Relaxed structures from a DFT study of these cases:
- the reaction Mn(CH3)* + Cl* + CH4(g) → Mn(CH3)2* + HCl(g) at a top Mn atom (originally bonded to 5 Cl) on MnCl2(10-14)
- the reaction Mn(CH3)2* → Mn vacancy + Mn(CH3)2(g) at a top Mn atom (originally bonded to 5 Cl) on MnCl2(10-14)
- the reaction Mn* + 2 Cl* → Mn vacancy + MnCl2(g) at a top Mn atom (originally bonded to 5 Cl) on MnCl2(10-14)
- the reaction Mn* + 2 Cl* + 2 CH4(g) → Mn vacancy + Mn(CH3)2(g) + 2 HCl(g) at a top Mn atom (originally bonded to 5 Cl) on MnCl2(10-14)
- the etch reaction MnCl2(s) + 2 CH4(g) → Mn(CH3)2(g) + 2 HCl(g) of bulk MnCl2 (R-3m)
- a top Mn atom (originally bonded to 5 Cl) carrying 1 CH3 (the surface has 1 Cl fewer) on MnCl2(10-14)
- a top Mn atom (originally bonded to 5 Cl) carrying 2 CH3 (the surface has 2 Cl fewer) on MnCl2(10-14)

They can include metastable forms and reference structures, such as a clean host or a free molecule. Learned potentials proposed many of the starting structures, and made any amorphous part.

A slab (C2Cl46H6Mn24, net moment 120 μB), relaxed in r2SCAN+rVV10 with the first 18 atoms held:
78
Lattice="13.1473 0 0 5.2802 12.0403 0 0 0 27.5" pbc="T T F"
Cl 13.055 0.14 6
Cl 2.979 2.147 6
Cl 6.051 4.154 6
Cl 9.121 6.161 6
Cl 12.193 8.168 6
Cl 15.264 10.174 6
Cl 8.175 0.903 6.336
Cl 11.246 2.909 6.336
Cl 14.317 4.916 6.336
Cl 4.241 6.923 6.336
Cl 7.312 8.93 6.336
Cl 10.383 10.937 6.336
Mn 10.707 0.38 6.488
Mn 13.779 2.386 6.488
Mn 3.703 4.393 6.488
Mn 6.774 6.4 6.488
Mn 9.845 8.407 6.488
Mn 12.916 10.414 6.488
Mn 8.003 1.14 8.843
Mn 11.101 3.133 8.831
Mn 14.181 5.134 8.826
Mn 4.102 7.141 8.808
Mn 7.175 9.196 8.825
Cl 4.676 9.589 8.825
Cl 10.508 0.659 8.926
Cl 5.539 1.585 8.935
Cl 13.602 2.658 8.927
Cl 8.629 3.585 8.899
Cl 3.527 4.652 8.923
Cl 11.704 5.582 8.891
Cl 6.607 6.679 8.914
Cl 14.754 7.579 8.873
Cl 9.678 8.694 8.928
Cl 12.713 10.706 8.935
Mn 10.199 11.188 8.87
Cl 7.758 11.615 8.973
Cl 13.002 0.094 11.302
Cl 4.029 7.215 11.336
Cl 7.943 1.246 11.431
Cl 2.977 2.141 11.439
Cl 11.06 3.23 11.401
Cl 6.1 4.193 11.386
Cl 14.134 5.228 11.408
Mn 11.656 5.678 11.436
Cl 9.173 6.172 11.409
Mn 14.717 7.69 11.424
Cl 12.219 8.17 11.38
Cl 7.091 9.199 11.355
Mn 4.63 9.651 11.355
Cl 15.276 10.165 11.358
Mn 5.458 1.695 11.516
Mn 8.584 3.674 11.451
Cl 10.141 11.295 11.485
Mn 7.627 11.692 11.698
H 13.527 2.22 13.45
Mn 0.044 0.063 13.749
Mn 2.838 3.013 13.779
Mn 6.035 4.568 13.815
Mn 12.161 8.484 13.816
Mn 15.233 10.439 13.806
H 7.918 10.527 13.778
Cl 11.596 5.856 13.945
Mn 9.136 6.411 13.859
Cl 14.59 7.893 13.943
Cl 4.511 9.655 13.867
Cl 5.249 2.118 14.022
Cl 8.489 3.886 13.96
C 7.465 11.511 13.956
H 3.006 0.165 14.174
Cl 3.745 5.157 14.241
Cl 12.902 10.741 14.303
Cl 10.904 0.542 14.384
C 14.062 2.482 14.382
Cl 6.846 6.759 14.427
Cl 9.87 8.656 14.447
H 13.46 3.276 14.833
H 7.018 11.341 14.954
H 0.926 1.659 15.114

A slab (C2Cl46H6Mn24, net moment 120 μB), relaxed in r2SCAN+rVV10 with the first 18 atoms held:
78
Lattice="13.1473 0 0 5.2802 12.0403 0 0 0 27.5" pbc="T T F"
Cl 13.055 0.14 6
Cl 2.979 2.147 6
Cl 6.051 4.154 6
Cl 9.121 6.161 6
Cl 12.193 8.168 6
Cl 15.264 10.174 6
Cl 8.175 0.903 6.336
Cl 11.246 2.909 6.336
Cl 14.317 4.916 6.336
Cl 4.241 6.923 6.336
Cl 7.312 8.93 6.336
Cl 10.383 10.937 6.336
Mn 10.707 0.38 6.488
Mn 13.779 2.386 6.488
Mn 3.703 4.393 6.488
Mn 6.774 6.4 6.488
Mn 9.845 8.407 6.488
Mn 12.916 10.414 6.488
Mn 8.02 1.129 8.837
Mn 11.096 3.131 8.826
Mn 14.166 5.147 8.817
Mn 4.092 7.167 8.832
Mn 7.157 9.172 8.844
Mn 10.229 11.173 8.841
Cl 10.527 0.653 8.93
Cl 5.551 1.572 8.908
Cl 13.593 2.661 8.925
Cl 8.621 3.577 8.885
Cl 3.517 4.669 8.919
Cl 11.679 5.584 8.873
Cl 6.598 6.682 8.923
Cl 14.75 7.594 8.875
Cl 9.666 8.688 8.926
Cl 4.69 9.603 8.941
Cl 12.736 10.69 8.927
Cl 7.762 11.607 8.913
Cl 13.098 0.124 11.425
Cl 7.974 1.229 11.406
Cl 2.984 2.152 11.362
Cl 11.033 3.242 11.4
Mn 8.539 3.68 11.438
Cl 6.058 4.158 11.38
Cl 14.079 5.229 11.374
Mn 11.605 5.712 11.416
Cl 9.114 6.167 11.36
Cl 4.019 7.203 11.369
Mn 14.711 7.674 11.427
Cl 12.199 8.182 11.366
Cl 7.13 9.248 11.426
Cl 15.27 10.15 11.419
Cl 10.175 11.263 11.421
Mn 5.482 1.667 11.485
Mn 4.656 9.671 11.546
Mn 7.698 11.699 11.503
H 10.684 0.191 13.371
H 12.742 3.154 13.738
Mn 13.08 0.968 13.813
Mn 2.657 2.525 13.776
Mn 5.923 4.386 13.831
Mn 8.975 6.453 13.801
Mn 12.06 8.457 13.806
Cl 5.326 1.905 13.949
Cl 8.456 3.87 13.938
Cl 11.455 5.899 13.933
Cl 14.495 7.749 13.939
Mn 15.229 10.239 13.883
Cl 4.404 9.581 13.972
Cl 7.533 12.013 14.016
H 14.116 4.071 14.073
C 11.075 0.538 14.345
C 13.708 3.07 14.265
Cl 9.729 8.708 14.302
Cl 3.609 4.699 14.367
Cl 6.664 6.636 14.355
Cl 12.937 10.653 14.407
H 10.422 1.351 14.671
H 16.358 11.804 15.126
H 13.468 3.067 15.336
